Relaxed structures: CsLiMnTe2

In CsLiMnTe2, one Mn atom in 5 was replaced by Cr, Cu or Ga. All runs used one cell of 25 atoms, in which the atoms and the lattice relaxed.

CsLiMnTe2 (I-4m2), spin-polarized, not the ground state, relaxed in r2SCAN:
{"group": "I-4m2", "cell": {"a": 4.599, "c": 15.653}, "sites": [["Cs", "2a", 0, 0, 0], ["Li", "2d", 0, 0.5, 0.75], ["Mn", "2c", 0, 0.5, 0.25], ["Te", "4e", 0, 0, 0.3501]]}

CsLiMnTe2 (I-4m2), spin-polarized, not the ground state, relaxed in PBEsol:
{"group": "I-4m2", "cell": {"a": 4.507, "c": 15.243}, "sites": [["Cs", "2a", 0, 0, 0], ["Li", "2d", 0, 0.5, 0.75], ["Mn", "2c", 0, 0.5, 0.25], ["Te", "4e", 0, 0, 0.352]]}

CsLiMnTe2 (I-4m2), spin-polarized, not the ground state, relaxed in r2SCAN+rVV10:
{"group": "I-4m2", "cell": {"a": 4.561, "c": 15.423}, "sites": [["Cs", "2a", 0, 0, 0], ["Li", "2d", 0, 0.5, 0.75], ["Mn", "2c", 0, 0.5, 0.25], ["Te", "4e", 0, 0, 0.352]]}

Cr substituting for Mn in CsLiMnTe2 (I-4m2), 1 in 5, spin-polarized, not the ground state, relaxed in r2SCAN:
{"group": "I-4", "cell": {"a": 10.39, "c": 15.36}, "sites": [["Cr", "2d", 0, 0.5, 0.75], ["Cs", "2a", 0, 0, 0], ["Cs", "8g", 0.0995, 0.6989, 0.5024], ["Li", "2c", 0, 0.5, 0.25], ["Li", "8g", 0.101, 0.1972, 0.7502], ["Mn", "8g", 0.0972, 0.2014, 0.2515], ["Te", "4e", 0, 0, 0.3517], ["Te", "8g", 0.0994, 0.6987, 0.1484], ["Te", "8g", 0.1018, 0.7034, 0.8452]]}

Cr substituting for Mn in CsLiMnTe2 (I-4m2), 1 in 5, spin-polarized, not the ground state, relaxed in PBEsol:
{"group": "I-4", "cell": {"a": 10.093, "c": 15.128}, "sites": [["Cr", "2d", 0, 0.5, 0.75], ["Cs", "2a", 0, 0, 0], ["Cs", "8g", 0.099, 0.6991, 0.5012], ["Li", "2c", 0, 0.5, 0.25], ["Li", "8g", 0.0997, 0.201, 0.7503], ["Mn", "8g", 0.0995, 0.1998, 0.2489], ["Te", "4e", 0, 0, 0.3513], ["Te", "8g", 0.1012, 0.6994, 0.1481], ["Te", "8g", 0.1016, 0.7024, 0.852]]}

Cr substituting for Mn in CsLiMnTe2 (I-4m2), 1 in 5, spin-polarized, not the ground state, relaxed in r2SCAN+rVV10:
{"group": "I-4", "cell": {"a": 10.308, "c": 15.105}, "sites": [["Cr", "2d", 0, 0.5, 0.75], ["Cs", "2a", 0, 0, 0], ["Cs", "8g", 0.0994, 0.6987, 0.5024], ["Li", "2c", 0, 0.5, 0.25], ["Li", "8g", 0.101, 0.1973, 0.7503], ["Mn", "8g", 0.0971, 0.2014, 0.2513], ["Te", "4e", 0, 0, 0.3535], ["Te", "8g", 0.0996, 0.6986, 0.1464], ["Te", "8g", 0.1019, 0.7033, 0.8474]]}

Cr substituting for Mn in CsLiMnTe2 (I-4m2), 1 in 5, spin-polarized, not the ground state, relaxed in HSE06:
{"group": "I-4", "cell": {"a": 10.412, "c": 15.48}, "sites": [["Cr", "2d", 0, 0.5, 0.75], ["Cs", "2a", 0, 0, 0], ["Cs", "8g", 0.0998, 0.6991, 0.5022], ["Li", "2c", 0, 0.5, 0.25], ["Li", "8g", 0.101, 0.1972, 0.7501], ["Mn", "8g", 0.0972, 0.2015, 0.2519], ["Te", "4e", 0, 0, 0.352], ["Te", "8g", 0.099, 0.6988, 0.1483], ["Te", "8g", 0.1015, 0.7029, 0.8447]]}

Cu substituting for Mn in CsLiMnTe2 (I-4m2), 1 in 5, spin-polarized, not the ground state, relaxed in r2SCAN:
{"group": "I-4", "cell": {"a": 10.193, "c": 15.543}, "sites": [["Cs", "2a", 0, 0, 0], ["Cs", "8g", 0.1, 0.6994, 0.5015], ["Cu", "2d", 0, 0.5, 0.75], ["Li", "2c", 0, 0.5, 0.25], ["Li", "8g", 0.0982, 0.2051, 0.7503], ["Mn", "8g", 0.1034, 0.198, 0.2469], ["Te", "4e", 0, 0, 0.3486], ["Te", "8g", 0.0982, 0.6953, 0.8492], ["Te", "8g", 0.1008, 0.7002, 0.1501]]}

Cu substituting for Mn in CsLiMnTe2 (I-4m2), 1 in 5, spin-polarized, not the ground state, relaxed in PBEsol:
{"group": "I-4", "cell": {"a": 9.942, "c": 15.256}, "sites": [["Cs", "2a", 0, 0, 0], ["Cs", "8g", 0.0999, 0.6991, 0.5013], ["Cu", "2d", 0, 0.5, 0.75], ["Li", "2c", 0, 0.5, 0.25], ["Li", "8g", 0.0981, 0.2057, 0.7501], ["Mn", "8g", 0.1033, 0.1977, 0.2466], ["Te", "4e", 0, 0, 0.3502], ["Te", "8g", 0.0988, 0.6968, 0.8517], ["Te", "8g", 0.1015, 0.7003, 0.1489]]}

Cu substituting for Mn in CsLiMnTe2 (I-4m2), 1 in 5, spin-polarized, not the ground state, relaxed in r2SCAN+rVV10:
{"group": "I-4", "cell": {"a": 10.111, "c": 15.313}, "sites": [["Cs", "2a", 0, 0, 0], ["Cs", "8g", 0.1, 0.6993, 0.5013], ["Cu", "2d", 0, 0.5, 0.75], ["Li", "2c", 0, 0.5, 0.25], ["Li", "8g", 0.0982, 0.2052, 0.75], ["Mn", "8g", 0.1033, 0.1978, 0.247], ["Te", "4e", 0, 0, 0.3509], ["Te", "8g", 0.0979, 0.6952, 0.851], ["Te", "8g", 0.1009, 0.7003, 0.1484]]}

Ga substituting for Mn in CsLiMnTe2 (I-4m2), 1 in 5, spin-polarized, not the ground state, relaxed in r2SCAN:
{"group": "I-4", "cell": {"a": 10.305, "c": 15.632}, "sites": [["Cs", "2a", 0, 0, 0], ["Cs", "8g", 0.0984, 0.6999, 0.5004], ["Ga", "2d", 0, 0.5, 0.75], ["Li", "2c", 0, 0.5, 0.25], ["Li", "8g", 0.1006, 0.1979, 0.7502], ["Mn", "8g", 0.0995, 0.2004, 0.2493], ["Te", "4e", 0, 0, 0.35], ["Te", "8g", 0.1001, 0.6998, 0.1497], ["Te", "8g", 0.1023, 0.704, 0.8505]]}

Ga substituting for Mn in CsLiMnTe2 (I-4m2), 1 in 5, spin-polarized, not the ground state, relaxed in PBEsol:
{"group": "I-4", "cell": {"a": 10.092, "c": 15.211}, "sites": [["Cs", "2a", 0, 0, 0], ["Cs", "8g", 0.0982, 0.7003, 0.5001], ["Ga", "2d", 0, 0.5, 0.75], ["Li", "2c", 0, 0.5, 0.25], ["Li", "8g", 0.1011, 0.1958, 0.7503], ["Mn", "8g", 0.1002, 0.2007, 0.25], ["Te", "4e", 0, 0, 0.3523], ["Te", "8g", 0.0986, 0.7002, 0.1475], ["Te", "8g", 0.1025, 0.7041, 0.8515]]}

Ga substituting for Mn in CsLiMnTe2 (I-4m2), 1 in 5, spin-polarized, not the ground state, relaxed in r2SCAN+rVV10:
{"group": "I-4", "cell": {"a": 10.216, "c": 15.395}, "sites": [["Cs", "2a", 0, 0, 0], ["Cs", "8g", 0.0984, 0.6999, 0.5006], ["Ga", "2d", 0, 0.5, 0.75], ["Li", "2c", 0, 0.5, 0.25], ["Li", "8g", 0.1006, 0.1979, 0.7502], ["Mn", "8g", 0.0997, 0.2004, 0.2494], ["Te", "4e", 0, 0, 0.3519], ["Te", "8g", 0.0999, 0.6998, 0.1477], ["Te", "8g", 0.1021, 0.7036, 0.8523]]}

Ga substituting for Mn in CsLiMnTe2 (I-4m2), 1 in 5, spin-polarized, not the ground state, relaxed in HSE06:
{"group": "I-4", "cell": {"a": 10.34, "c": 15.717}, "sites": [["Cs", "2a", 0, 0, 0], ["Cs", "8g", 0.0986, 0.6999, 0.5003], ["Ga", "2d", 0, 0.5, 0.75], ["Li", "2c", 0, 0.5, 0.25], ["Li", "8g", 0.1005, 0.1986, 0.7502], ["Mn", "8g", 0.0992, 0.2003, 0.2493], ["Te", "4e", 0, 0, 0.3498], ["Te", "8g", 0.1005, 0.6996, 0.1498], ["Te", "8g", 0.102, 0.7036, 0.8508]]}
